Relaxed point defects in Ca2TiO4 (Pbca)

Each is one defect in a periodic cell, named by the atoms that it adds and removes. Nearby atoms may have rearranged, and its site needn't be the most stable one. Unless it was free, the lattice is the bulk crystal's, which may come from another functional.

One O vacancy (Ca32O63Ti16, charge +2), loosely relaxed in r2SCAN:
111
Lattice="-10.835 0 0 0 0 11.8822 -5.4175 10.78 0" pbc="T T T"
Ti -8.103 8.068 0.031
O -9.649 1.539 0.149
O -4.215 1.485 0.122
O -9.3 4.222 0.125
Ti -13.576 8.064 0.059
O -9.679 6.917 0.189
O -14.74 9.599 0.223
O -9.302 9.576 0.219
O -3.948 4.258 0.404
O -4.326 6.884 0.403
Ca -2.648 0.152 1.749
Ca -5.521 2.528 1.722
Ca -8.074 0.139 1.762
Ca -10.895 2.79 1.759
Ca -13.358 5.505 1.78
Ca -8.391 5.581 1.765
Ca -10.885 8.226 1.773
Ca -5.494 8.391 1.781
O -5.677 0.03 1.931
O -0.283 0.01 1.926
O -7.874 2.605 1.926
O -2.418 2.585 1.926
O -10.973 5.307 1.959
O -13.224 8.024 1.962
O -7.844 7.982 1.958
O -10.534 2.644 3.994
O -5.18 2.695 3.958
O -8.305 5.322 3.983
O -3.053 5.331 3.965
O -5.175 7.93 3.972
O -10.514 8.015 3.989
O -13.844 10.685 3.986
O -8.399 10.711 3.982
Ca -5.341 0.11 4.182
Ca -10.779 0.201 4.176
Ca -2.805 2.839 4.165
Ca -8.162 2.859 4.166
Ca -10.719 5.514 4.209
Ca -13.646 8.2 4.18
Ca -8.151 8.211 4.191
Ca -5.35 5.542 4.319
O -6.969 1.541 5.72
O -1.553 1.558 5.731
O -11.996 4.248 5.713
O -12.381 6.933 5.709
O -11.982 9.628 5.727
O -6.557 9.646 5.717
O -6.573 4.237 5.782
O -6.952 6.932 5.777
Ti -2.704 0.005 5.923
Ti -10.833 2.698 5.932
Ti -5.416 2.678 5.931
Ti -13.526 5.392 5.935
Ti -10.827 8.09 5.92
Ti -13.545 10.776 5.923
Ti -8.115 5.395 5.975
Ti -5.414 8.112 5.97
O -4.264 1.149 6.097
O -9.675 1.154 6.138
O -9.288 3.862 6.138
O -3.876 3.853 6.133
O -9.66 6.538 6.13
O -14.687 9.214 6.128
O -9.27 9.236 6.138
O -4.271 6.53 6.163
Ca -8.048 2.55 7.688
Ca -2.658 2.559 7.712
Ca -5.476 5.219 7.684
Ca -10.885 5.257 7.673
Ca -8.06 7.946 7.705
Ca -13.46 7.951 7.706
Ca -10.891 10.625 7.674
Ca -5.502 10.695 7.689
O -7.84 0.051 7.88
O -2.447 0.09 7.89
O -5.678 2.737 7.879
O -11.12 2.766 7.891
O -13.238 5.464 7.856
O -7.837 5.462 7.907
O -11.099 8.143 7.878
O -5.703 8.215 7.888
O -8.329 2.803 9.93
O -10.618 5.473 9.921
O -5.045 5.527 9.9
O -15.959 10.768 9.929
O -10.559 10.752 9.92
O -3.073 2.906 9.96
O -13.835 8.096 9.985
O -8.34 8.056 9.967
Ca -5.411 2.45 10.099
Ca -10.73 2.594 10.113
Ca -13.471 5.261 10.066
Ca -8.254 5.337 10.124
Ca -10.754 7.977 10.109
Ca -5.33 8.114 10.103
Ca -13.598 10.612 10.113
Ca -8.195 10.609 10.12
O -6.93 1.157 11.649
O -1.536 1.192 11.593
O -12.021 3.868 11.688
Ti -5.365 5.389 11.654
O -12.405 6.526 11.722
O -12.02 9.222 11.706
O -6.61 9.261 11.698
O -6.504 3.851 11.775
Ti -10.865 5.391 11.846
O -6.951 6.446 11.839
Ti -10.842 10.721 11.843
Ti -10.842 0.051 11.858
Ti -8.109 2.716 11.867
Ti -2.742 2.706 11.875

One Ca vacancy (Ca31O64Ti16, charge -2), loosely relaxed in r2SCAN:
111
Lattice="-10.835 0 0 0 0 11.8822 -5.4175 10.78 0" pbc="T T T"
Ti -10.833 5.367 0.029
Ti -5.414 5.398 0.022
Ti -13.542 8.088 -0.001
O -9.691 1.569 0.171
O -4.282 1.576 0.201
O -9.252 4.266 0.234
O -3.837 4.265 0.228
O -9.685 6.949 0.23
O -14.675 9.644 0.188
O -9.251 9.659 0.219
O -4.286 6.963 0.258
Ca -2.605 0.143 1.827
Ca -8.095 0.168 1.77
Ca -10.901 2.759 1.808
Ca -5.505 2.827 1.767
Ca -13.48 5.558 1.78
Ca -8.055 5.558 1.781
Ca -10.899 8.245 1.772
Ca -5.465 8.344 1.822
O -5.714 10.731 1.834
O -7.856 2.594 1.949
O -11.136 5.325 1.945
O -5.724 5.26 1.947
O -13.243 8.017 1.942
O -11.134 10.724 1.913
O -2.413 2.575 1.95
O -7.815 8.042 1.952
O -5.174 2.655 4.001
O -10.517 2.971 4.009
O -8.389 5.336 4.004
O -2.988 5.267 3.993
O -5.07 7.836 3.973
O -10.583 8.012 3.997
O -13.474 10.681 3.982
O -8.571 10.676 4.004
Ca -5.494 0.159 4.183
Ca -8.157 2.879 4.199
Ca -2.825 2.854 4.178
Ca -10.762 5.449 4.196
Ca -5.35 5.471 4.192
Ca -13.575 8.229 4.171
Ca -8.234 8.206 4.192
O -1.598 1.589 5.714
O -12.415 6.943 5.736
O -6.971 6.939 5.727
O -6.644 9.565 5.729
O -6.97 1.564 5.778
Ti -10.847 2.64 5.841
O -6.579 4.249 5.766
O -12.008 4.251 5.802
Ti -5.422 8.102 5.834
O -11.977 9.615 5.819
Ti -13.597 10.774 5.858
Ti -8.105 10.77 5.851
Ti -5.425 2.678 5.996
Ti -13.544 5.394 5.969
Ti -8.135 5.387 5.983
Ti -10.841 8.085 5.962
O -9.627 1.204 6.104
O -9.695 6.524 6.147
O -14.687 9.226 6.081
O -4.286 1.143 6.165
O -3.87 3.833 6.178
O -9.269 3.863 6.209
O -4.269 6.519 6.157
O -9.296 9.217 6.176
Ca -5.475 10.644 7.62
Ca -8.11 2.48 7.7
Ca -2.607 2.519 7.689
Ca -10.897 5.198 7.7
Ca -5.477 5.277 7.708
Ca -13.508 7.97 7.688
Ca -7.989 7.996 7.683
Ca -10.92 10.61 7.696
O -7.865 0.044 7.887
O -2.408 0.07 7.865
O -11.105 2.736 7.872
O -5.738 2.796 7.917
O -13.263 5.485 7.909
O -7.809 5.543 7.912
O -11.144 8.115 7.913
O -5.638 8.169 7.867
O -10.542 0.071 9.878
O -5.111 0.086 9.931
O -8.429 2.801 9.935
O -2.999 2.809 9.933
O -13.826 8.131 9.945
O -8.429 8.148 9.935
O -10.548 5.44 9.951
O -5.117 5.481 9.957
Ca -10.788 2.515 10.089
Ca -5.347 2.544 10.116
Ca -2.77 5.247 10.119
Ca -8.196 5.256 10.116
Ca -10.778 7.878 10.111
Ca -5.332 7.941 10.094
Ca -13.637 10.622 10.098
Ca -8.179 10.605 10.081
O -6.989 1.133 11.649
O -1.583 1.136 11.612
O -6.56 9.205 11.619
O -11.96 3.806 11.698
O -6.555 3.823 11.665
O -12.4 6.517 11.679
O -6.99 6.517 11.686
O -11.964 9.209 11.657
Ti -0.016 0.004 11.877
Ti -8.131 2.697 11.864
Ti -2.71 2.686 11.876
Ti -8.118 8.091 11.878
Ti -10.829 10.777 11.876

One Ti vacancy (Ca32O64Ti15, charge -4), relaxed in r2SCAN:
111
Lattice="-10.835 0 0 0 0 11.8822 -5.4175 10.78 0" pbc="T T T"
Ti -10.845 5.328 0.028
Ti -10.833 10.778 -0.001
Ti -13.538 8.1 0.091
Ti -8.092 8.058 0.062
O -9.549 1.583 0.181
O -4.315 1.59 0.194
O -9.194 4.31 0.151
O -3.837 4.332 0.178
O -9.747 6.929 0.279
O -4.323 7.017 0.299
O -14.567 9.581 0.307
O -9.299 9.632 0.274
Ca -2.473 0.149 1.657
Ca -8.185 0.296 1.708
Ca -10.979 2.478 1.719
Ca -5.46 2.886 1.72
Ca -5.439 8.693 1.667
Ca -13.465 5.487 1.758
Ca -8.028 5.465 1.762
Ca -10.85 8.294 1.76
O -2.481 2.651 1.926
O -11.134 5.16 1.944
O -11.212 10.733 1.942
O -7.792 2.693 1.96
O -5.712 5.217 1.961
O -13.129 7.885 2.009
O -7.822 7.998 1.996
O -0.324 0.129 2.267
O -5.117 2.637 4.01
O -2.994 5.246 4.011
O -8.452 5.263 4.016
O -10.515 7.937 4.001
O -5.065 8.054 3.973
O -8.547 10.727 3.983
O -13.753 10.758 4.016
Ca -5.464 0.251 4.13
O -10.524 2.669 4.053
Ca -2.779 2.815 4.144
Ca -10.775 5.456 4.126
Ca -5.342 5.58 4.109
Ca -13.574 8.305 4.148
Ca -8.186 8.268 4.149
Ca -8.186 2.843 4.164
Ca -10.666 0.144 4.312
O -1.536 1.506 5.73
O -6.964 1.586 5.735
O -6.534 4.289 5.709
O -6.99 6.945 5.653
O -12.434 6.968 5.697
O -11.96 9.634 5.707
O -6.631 9.594 5.657
O -11.962 4.261 5.767
Ti -13.541 5.388 5.94
Ti -8.124 5.388 5.941
Ti -10.831 8.039 5.914
Ti -5.422 8.071 5.901
Ti -8.186 10.773 5.865
Ti -8.062 0.003 6.014
Ti -10.825 2.706 5.98
Ti -5.416 2.737 5.966
O -4.286 6.515 6.114
O -9.283 9.19 6.144
O -4.288 1.142 6.172
O -9.617 1.182 6.224
O -9.258 3.832 6.228
O -3.814 3.808 6.183
O -9.714 6.487 6.171
O -14.712 9.27 6.15
Ca -5.582 10.633 7.568
Ca -8.062 2.508 7.731
Ca -2.674 2.472 7.732
Ca -8.062 7.934 7.718
Ca -13.469 7.961 7.735
Ca -10.784 10.525 7.749
Ca -10.906 5.196 7.771
Ca -5.472 5.319 7.754
O -5.723 8.107 7.827
O -7.699 0.049 7.896
O -2.496 0.018 7.864
O -11.183 2.723 7.907
O -5.732 2.838 7.878
O -13.254 5.53 7.87
O -7.796 5.513 7.865
O -11.132 8.139 7.87
O -15.92 10.646 9.613
O -5.037 0.043 9.937
O -8.425 2.778 9.885
O -3.12 2.89 9.871
O -10.535 5.559 9.919
O -5.114 5.614 9.937
O -8.456 8.083 9.921
O -13.767 8.124 9.954
Ca -5.399 2.483 10.121
Ca -8.219 5.311 10.119
Ca -2.783 5.288 10.123
Ca -10.808 2.081 10.214
Ca -10.789 7.89 10.16
Ca -5.268 8.3 10.162
Ca -8.065 10.48 10.172
Ca -13.772 10.625 10.222
O -6.949 1.143 11.606
O -1.681 1.195 11.572
O -11.925 3.759 11.581
O -6.501 3.846 11.602
O -12.411 6.443 11.703
O -7.053 6.465 11.729
O -11.933 9.185 11.686
O -6.699 9.194 11.699
Ti -8.156 2.718 11.819
Ti -2.709 2.676 11.788
Ti -5.403 5.447 11.852

One interstitial O atom (Ca32O65Ti16, charge -2), loosely relaxed in r2SCAN:
113
Lattice="-10.835 0 0 0 0 11.8822 -5.4175 10.78 0" pbc="T T T"
O -4.22 6.96 0.014
Ti -5.429 0.014 0.069
O -7.028 1.178 0.145
Ti -10.825 5.35 0.082
O -14.716 9.608 0.147
O -4.31 1.557 0.166
O -3.826 4.279 0.172
O -9.673 6.884 0.191
O -9.31 9.628 0.153
O -9.286 4.132 0.387
Ti -8.122 2.624 0.779
Ca -2.698 0.095 1.74
Ca -11.025 2.613 1.71
Ca -13.575 5.647 1.723
Ca -5.459 8.156 1.684
Ca -5.116 3.011 1.785
Ca -7.94 5.591 1.759
Ca -10.909 8.135 1.759
Ca -13.387 10.486 1.832
O -2.547 2.57 1.906
O -11.223 5.398 1.942
O -5.482 5.62 1.889
O -13.312 8.003 1.944
O -7.85 8.024 1.898
O -5.793 10.704 1.856
O -11.015 10.557 2.006
O -8.932 1.723 2.196
O -7.239 3.452 2.207
O -4.92 2.587 4
O -10.842 2.78 3.989
O -2.958 5.372 3.999
O -8.473 5.49 3.986
O -10.54 7.989 4.009
O -5.184 8.05 3.983
O -13.79 10.397 4.049
O -8.397 10.642 3.994
Ca -10.692 0.076 4.057
Ca -8.294 2.818 4.056
Ca -8.16 8.177 4.142
Ca -5.324 0.096 4.192
Ca -2.61 2.912 4.152
Ca -10.821 5.481 4.175
Ca -5.338 5.59 4.152
Ca -13.68 8.068 4.201
O -6.961 1.533 5.562
O -6.571 4.225 5.641
O -6.968 6.928 5.741
O -6.511 9.689 5.717
O -1.598 1.556 5.77
Ti -5.385 2.665 5.84
O -11.999 4.279 5.828
O -12.37 6.943 5.761
O -11.927 9.629 5.831
Ti -10.861 2.678 5.924
Ti -8.129 5.376 5.879
Ti -10.798 8.061 5.928
Ti -13.517 10.737 5.917
Ti -8.128 10.754 5.913
O -9.676 1.151 5.975
O -9.301 3.836 6.045
Ti -2.708 5.387 5.997
Ti -5.441 8.111 5.99
O -4.29 1.082 6.148
O -3.842 3.849 6.147
O -4.263 6.551 6.131
O -9.219 9.168 6.133
O -9.686 6.506 6.188
O -14.697 9.213 6.242
Ca -7.984 2.593 7.556
Ca -2.696 2.5 7.704
Ca -10.876 5.245 7.726
Ca -5.503 5.214 7.653
Ca -8.14 7.833 7.729
Ca -13.379 7.985 7.689
Ca -10.897 10.626 7.741
Ca -5.511 10.72 7.661
O -7.834 0.146 7.843
O -5.66 2.744 7.807
O -2.467 0.077 7.886
O -11.121 2.703 7.865
O -7.845 5.377 7.859
O -13.24 5.525 7.913
O -11.048 8.117 7.924
O -5.807 8.134 7.865
O -8.248 2.665 9.721
O -3.101 2.792 9.902
O -5.133 5.434 9.859
O -13.749 8.163 9.868
O -8.504 8.221 9.906
O -16.016 10.624 9.852
O -5.299 0.134 9.98
O -10.461 5.263 9.962
Ca -5.548 2.543 10.104
Ca -10.555 2.774 10.076
Ca -2.801 5.265 10.115
Ca -5.308 8.083 10.053
Ca -8.255 10.611 10.097
Ca -8.237 0.275 10.155
Ca -8.114 4.959 10.153
Ca -10.797 7.916 10.164
O -1.635 1.101 11.615
O -12.346 6.527 11.611
O -6.99 6.526 11.585
O -6.602 9.185 11.63
O -11.987 3.788 11.676
O -6.534 3.873 11.7
Ti -13.555 8.107 11.739
O -11.994 9.236 11.734
Ti -10.843 0.025 11.796
O -9.769 1.524 11.774
Ti -2.715 2.678 11.769
Ti -5.43 5.374 11.772
Ti -8.111 8.076 11.814

One interstitial O atom (Ca32O65Ti16, charge -1, atomic moments summing to 0.9 μB), loosely relaxed in r2SCAN:
113
Lattice="-10.835 0 0 0 0 11.8822 -5.4175 10.78 0" pbc="T T T"
O -7.001 1.135 0.004
Ti -10.833 5.374 0.045
Ti -10.819 10.775 0.036
O -4.237 6.949 0.083
O -4.292 1.547 0.166
O -3.851 4.261 0.182
O -9.691 6.908 0.187
O -14.708 9.616 0.155
O -9.282 9.625 0.181
O -9.29 4.174 0.267
Ti -8.099 2.647 0.366
Ca -2.664 0.125 1.75
Ca -10.98 2.695 1.716
Ca -13.544 5.614 1.732
Ca -5.47 8.147 1.723
Ca -5.142 2.967 1.784
Ca -7.986 5.558 1.766
Ca -10.901 8.167 1.767
Ca -13.385 10.553 1.812
O -2.537 2.587 1.909
O -11.179 5.343 1.932
O -5.553 5.513 1.914
O -13.294 8.022 1.94
O -7.853 7.999 1.927
O -5.725 10.754 1.883
O -11.032 10.595 1.985
O -8.787 1.907 2.055
O -7.342 3.323 2.073
O -4.971 2.599 3.997
O -10.758 2.744 3.996
O -8.46 5.38 3.997
O -2.958 5.37 3.994
O -10.541 7.979 4.004
O -5.18 8.042 3.992
O -13.824 10.494 4.027
O -8.388 10.658 3.993
Ca -10.744 0.061 4.114
Ca -8.293 2.846 4.123
Ca -5.322 0.115 4.182
Ca -2.64 2.897 4.16
Ca -10.811 5.478 4.175
Ca -5.333 5.586 4.171
Ca -13.672 8.113 4.197
Ca -8.167 8.191 4.159
O -6.979 1.548 5.606
O -6.568 4.23 5.663
O -6.976 6.922 5.74
O -6.543 9.662 5.738
O -1.585 1.547 5.761
O -12.003 4.263 5.805
O -12.379 6.94 5.758
O -11.95 9.631 5.792
Ti -10.853 2.675 5.942
Ti -5.4 2.673 5.859
Ti -8.13 5.372 5.914
Ti -10.816 8.062 5.921
Ti -13.529 10.754 5.916
Ti -8.137 10.758 5.924
O -9.69 1.14 6.023
Ti -2.712 5.385 5.984
Ti -5.437 8.1 5.992
O -4.289 1.097 6.144
O -9.291 3.821 6.111
O -3.85 3.846 6.148
O -4.268 6.544 6.135
O -9.247 9.185 6.131
O -9.683 6.51 6.174
O -14.699 9.214 6.215
Ca -2.69 2.498 7.701
Ca -7.998 2.573 7.655
Ca -5.493 5.214 7.671
Ca -10.9 5.255 7.707
Ca -8.124 7.863 7.719
Ca -13.405 7.976 7.694
Ca -10.896 10.62 7.724
Ca -5.518 10.694 7.673
O -5.675 2.751 7.83
O -7.838 0.134 7.859
O -2.464 0.069 7.885
O -11.122 2.711 7.882
O -7.842 5.382 7.877
O -13.26 5.513 7.905
O -11.065 8.128 7.909
O -5.783 8.134 7.873
O -8.24 2.68 9.897
O -3.077 2.79 9.904
O -10.512 5.314 9.938
O -5.138 5.459 9.887
O -13.779 8.162 9.886
O -8.448 8.185 9.925
O -16.042 10.618 9.873
O -5.219 0.084 9.961
Ca -8.255 0.133 10.129
Ca -5.488 2.516 10.098
Ca -10.606 2.774 10.087
Ca -8.141 5.077 10.137
Ca -2.8 5.257 10.111
Ca -10.772 7.939 10.138
Ca -5.33 8.062 10.075
Ca -8.22 10.594 10.094
O -1.612 1.109 11.624
O -12.368 6.526 11.626
O -6.989 6.519 11.627
O -11.998 3.807 11.669
O -6.559 3.857 11.662
O -11.986 9.22 11.715
O -6.588 9.193 11.693
Ti -0.008 0.016 11.814
O -9.745 1.529 11.78
Ti -2.704 2.681 11.778
Ti -5.421 5.389 11.798
Ti -13.551 8.105 11.766
Ti -8.114 8.07 11.856

One interstitial Ca atom (Ca33O64Ti16, charge +2), relaxed in r2SCAN:
113
Lattice="-10.835 0 0 0 0 11.8822 -5.4175 10.78 0" pbc="T T T"
O -9.762 1.586 0.035
Ti -8.151 8.035 0.017
O -14.726 9.661 0.021
O -9.26 4.277 0.111
Ti -5.433 5.321 0.06
O -4.325 1.598 0.228
O -9.677 6.934 0.185
O -4.238 6.947 0.161
O -9.316 9.632 0.165
O -3.769 4.345 0.387
Ca -2.628 0.095 1.732
Ca -5.979 2.162 1.724
Ca -13.292 5.943 1.675
Ca -5.486 8.219 1.719
Ca -10.91 8.285 1.716
Ca -10.883 2.746 1.77
Ca -8.1 5.481 1.75
Ca -13.613 10.693 1.769
O -11.077 5.366 1.91
O -7.847 8.052 1.929
O -13.297 8.205 1.892
O -11.186 10.655 1.933
O -5.612 10.721 1.877
O -8.172 2.545 1.952
O -2.404 2.547 2.005
O -5.717 5.436 2.015
Ca -4.085 3.952 2.626
O -5.148 2.432 3.842
O -3.108 5.53 3.849
O -10.749 2.487 4.047
O -8.382 5.271 3.983
O -10.532 8.038 3.96
O -5.232 8.16 3.999
O -13.89 10.697 4.037
O -8.254 10.764 4.006
Ca -10.73 5.525 4.148
Ca -10.812 0.008 4.181
Ca -8.353 2.728 4.192
Ca -5.619 5.842 4.234
Ca -13.699 8.22 4.18
Ca -8.15 8.282 4.169
Ca -10.7 10.773 4.181
Ca -2.464 2.379 4.285
O -12.019 4.236 5.629
O -6.966 1.552 5.691
O -6.528 4.239 5.687
O -12.396 6.89 5.681
O -7.013 6.947 5.734
O -12.025 9.594 5.741
Ti -5.42 2.681 5.822
O -3.803 3.758 5.839
Ti -2.747 5.332 5.795
O -6.615 9.598 5.826
Ti -8.146 5.369 5.94
Ti -10.867 8.045 5.884
Ti -8.123 0.002 5.961
O -1.509 1.447 6.034
Ti -10.838 2.678 6.04
Ti -5.442 8.106 6.045
O -4.257 1.118 6.095
O -9.291 3.82 6.117
O -9.691 6.502 6.12
O -4.291 6.546 6.084
O -9.328 9.211 6.09
Ti -8.158 10.724 6.065
O -9.657 1.182 6.218
O -14.739 9.252 6.228
Ca -13.483 7.872 7.635
Ca -7.956 2.614 7.656
Ca -2.784 2.665 7.717
Ca -5.445 5.246 7.693
Ca -11.018 5.306 7.659
Ca -8.132 7.913 7.684
Ca -10.873 10.605 7.688
Ca -5.555 10.669 7.68
O -5.545 2.81 7.797
O -13.428 5.357 7.801
O -7.759 0.144 7.874
O -11.223 2.927 7.898
O -7.805 5.392 7.853
O -11.123 8.067 7.854
O -5.761 8.064 7.914
O -7.973 10.701 7.944
O -13.923 8.085 9.83
O -10.648 0.144 9.86
O -5.104 0.168 9.909
O -8.313 2.765 9.897
O -10.568 5.441 9.89
O -8.394 8.069 9.925
O -3.06 2.869 9.992
O -5.198 5.308 9.998
Ca -13.69 10.769 10.049
Ca -10.796 2.636 10.066
Ca -5.425 2.622 10.104
Ca -8.195 5.298 10.082
Ca -2.822 5.264 10.116
Ca -10.75 7.853 10.08
Ca -5.464 7.863 10.127
Ca -8.166 10.548 10.134
O -12.01 9.25 11.503
O -12.35 6.605 11.594
O -6.608 9.244 11.639
O -7.026 1.131 11.722
O -1.625 1.146 11.669
O -11.984 3.835 11.696
O -6.951 6.526 11.7
Ti -13.603 8.134 11.675
Ti -10.854 10.73 11.742
Ti -0.055 0.003 11.797
Ti -8.227 2.673 11.831
Ti -10.847 5.354 11.839
Ti -2.751 2.681 11.872
O -6.554 3.783 11.877

One interstitial Ti atom (Ca32O64Ti17, charge +4), loosely relaxed in r2SCAN:
113
Lattice="-10.835 0 0 0 0 11.8822 -5.4175 10.78 0" pbc="T T T"
Ti -8.153 2.641 0.049
O -9.618 6.942 0.04
O -6.654 3.823 0.115
Ti -5.433 5.343 0.139
O -4.208 6.918 0.122
O -9.192 9.655 0.06
O -14.611 9.733 0.221
O -9.316 4.214 0.295
O -3.921 4.227 0.263
O -9.815 1.645 0.493
Ca -5.462 2.479 1.748
Ca -11.167 3.284 1.722
Ca -13.504 5.648 1.724
Ca -8.102 5.66 1.724
Ca -10.779 8.043 1.739
Ca -12.899 10.366 1.675
Ca -2.662 0.064 1.769
Ca -5.479 8.164 1.756
O -2.519 2.575 1.916
O -11.117 5.544 1.917
O -13.216 8.017 1.929
O -7.908 8.075 1.885
O -10.741 10.77 1.939
O -5.714 5.624 1.974
O -5.643 10.741 2.03
O -7.895 2.12 2.075
Ti -9.547 1.115 2.456
O -10.294 2.261 3.608
O -14.162 10.691 3.61
O -3.042 5.309 3.932
O -5.231 2.603 3.98
O -8.384 5.337 3.967
O -10.483 8.095 4.007
O -5.299 8.126 4.032
O -8.219 10.621 4.055
Ca -2.861 2.76 4.165
Ca -7.995 2.979 4.211
Ca -5.392 5.493 4.182
Ca -10.747 5.676 4.177
Ca -13.709 8.192 4.175
Ca -8.132 8.193 4.185
Ca -10.587 10.773 4.203
Ca -5.66 10.622 4.386
O -11.971 4.169 5.541
O -12.119 9.627 5.599
O -7.04 1.514 5.73
O -1.531 1.538 5.678
O -12.363 6.884 5.669
O -6.607 4.198 5.752
Ti -2.692 5.341 5.82
O -6.944 6.846 5.784
Ti -5.432 2.685 5.915
Ti -10.888 8.126 5.938
O -9.319 3.797 6.009
Ti -8.162 5.391 5.951
Ti -5.416 8.007 5.984
O -6.701 9.489 6.026
Ti -8.169 0.024 6.068
Ti -2.715 0.009 6.056
O -9.767 1.088 6.111
O -4.248 1.164 6.091
Ti -10.864 2.663 6.08
O -3.903 3.838 6.074
O -4.226 6.527 6.056
O -9.654 6.585 6.148
O -14.76 9.252 6.112
O -9.396 9.326 6.237
Ca -8.027 7.952 7.64
Ca -10.931 10.718 7.64
Ca -2.723 2.637 7.706
Ca -8.025 2.718 7.716
Ca -5.476 5.246 7.671
Ca -10.955 5.351 7.668
Ca -13.568 7.846 7.678
O -13.301 5.385 7.826
O -11.24 8.115 7.838
Ca -5.442 10.549 7.781
O -7.889 0.088 7.868
O -2.365 0.24 7.919
O -5.685 2.69 7.877
O -11.128 2.834 7.872
O -7.895 5.286 7.875
O -5.597 7.995 7.922
O -10.583 10.671 9.845
O -2.993 2.848 9.917
O -10.468 5.337 9.882
O -13.88 8.249 9.908
O -8.297 8.185 9.855
O -10.434 0.253 9.979
O -5.278 5.267 9.961
Ca -10.703 8.089 10.04
Ca -10.8 2.654 10.144
O -8.374 2.694 10.051
Ca -5.38 2.762 10.135
Ca -2.861 5.211 10.109
Ca -8.122 5.251 10.132
Ca -5.427 7.762 10.124
Ca -13.518 10.66 10.115
Ca -8.179 10.703 10.082
O -12.344 6.597 11.508
O -6.935 6.564 11.648
O -6.922 1.123 11.714
O -1.537 1.166 11.652
O -12.071 3.95 11.66
Ti -10.821 5.463 11.719
O -11.926 9.227 11.732
O -6.475 9.249 11.662
Ti -10.729 10.752 11.721
Ti -2.725 2.676 11.847
Ti -13.557 8.073 11.762
Ti -8.079 8.103 11.798
Ti -16.221 10.77 11.791
O -4.257 1.55 11.864

O in place of one Ca atom (Ca31O65Ti16, charge +2), relaxed in r2SCAN:
112
Lattice="-10.835 0 0 0 0 11.8822 -5.4175 10.78 0" pbc="T T T"
Ti -5.416 5.36 0.007
Ti -8.108 8.111 0.011
Ti -2.686 2.671 0.068
O -14.698 9.662 0.14
Ti -10.813 10.777 0.067
O -9.299 4.24 0.21
O -4.231 6.895 0.159
O -9.647 6.96 0.166
O -9.717 1.51 0.271
O -4.249 1.528 0.258
O -3.868 4.195 0.258
O -9.26 9.655 0.263
Ca -8.078 0.131 1.642
Ca -2.507 0.062 1.78
Ca -5.535 2.82 1.766
Ca -10.833 2.943 1.777
Ca -13.466 5.534 1.758
Ca -8.082 5.565 1.774
Ca -5.442 8.04 1.788
Ca -10.936 8.174 1.778
O -11.093 5.405 1.941
O -5.716 5.364 1.94
O -13.33 8.033 1.94
O -2.316 2.541 1.964
O -7.909 2.594 1.969
O -7.808 8.016 1.958
O -11.223 10.701 1.967
O -5.388 10.525 2.532
O -10.317 0.227 3.694
O -14.405 10.678 3.845
O -8.465 10.693 3.945
O -5.113 2.737 3.965
O -10.567 2.908 4.03
O -8.396 5.4 4.027
O -2.967 5.351 3.999
O -5.118 7.823 4.019
O -10.564 7.929 3.992
Ca -5.332 0.146 4.171
Ca -2.746 2.836 4.178
Ca -8.207 2.975 4.203
Ca -5.357 5.414 4.205
Ca -10.773 5.5 4.22
Ca -13.629 8.056 4.205
Ca -8.222 8.137 4.193
O -6.989 1.475 5.524
O -12.163 9.602 5.453
O -6.68 9.526 5.742
Ti -2.687 0.009 5.796
O -1.551 1.532 5.781
O -12.06 4.197 5.773
O -6.662 4.181 5.776
O -12.38 6.891 5.797
O -6.956 6.906 5.816
Ti -10.838 2.645 5.937
Ti -5.441 2.673 5.9
Ti -10.879 8.115 5.92
Ti -5.421 8.089 5.887
Ti -8.154 5.439 6.008
Ti -2.729 5.363 5.962
Ti -8.123 0.004 6.095
O -4.244 1.186 6.056
O -3.939 3.871 6.142
O -9.392 9.308 6.084
O -9.587 1.248 6.246
O -9.364 3.928 6.173
O -9.675 6.617 6.219
O -4.245 6.554 6.183
O -14.725 9.267 6.167
Ca -5.583 10.652 7.568
Ca -2.675 2.554 7.688
Ca -8.056 2.674 7.691
Ca -10.931 5.239 7.68
Ca -5.486 5.239 7.687
Ca -13.548 7.872 7.71
Ca -8.036 8.113 7.676
Ca -10.722 10.679 7.704
O -7.682 0.089 7.846
O -2.518 0.01 7.872
O -5.708 2.65 7.86
O -11.163 2.798 7.889
O -13.291 5.417 7.922
O -7.84 5.395 7.929
O -5.67 8.176 7.899
O -11.205 8.304 7.854
O -10.464 0.116 9.797
O -8.437 2.753 9.95
O -10.559 5.44 9.929
O -5.141 5.373 9.941
O -13.832 8.177 9.928
O -5.178 0.063 9.971
O -2.951 2.67 9.979
O -8.339 8.252 9.96
Ca -5.337 2.556 10.127
Ca -10.785 2.705 10.093
Ca -2.782 5.206 10.146
Ca -8.196 5.27 10.139
Ca -5.378 7.867 10.113
Ca -10.75 7.986 10.083
Ca -13.407 10.587 10.062
Ca -8.266 10.731 10.122
Ti -10.746 0.01 11.558
O -1.487 1.1 11.723
O -6.972 1.159 11.688
O -6.599 3.833 11.704
O -12.009 3.873 11.713
O -12.375 6.558 11.665
O -6.938 6.567 11.664
O -11.983 9.227 11.682
O -6.492 9.291 11.832
Ti -8.139 2.691 11.868
Ti -10.83 5.424 11.876
Ti -13.542 8.078 11.855
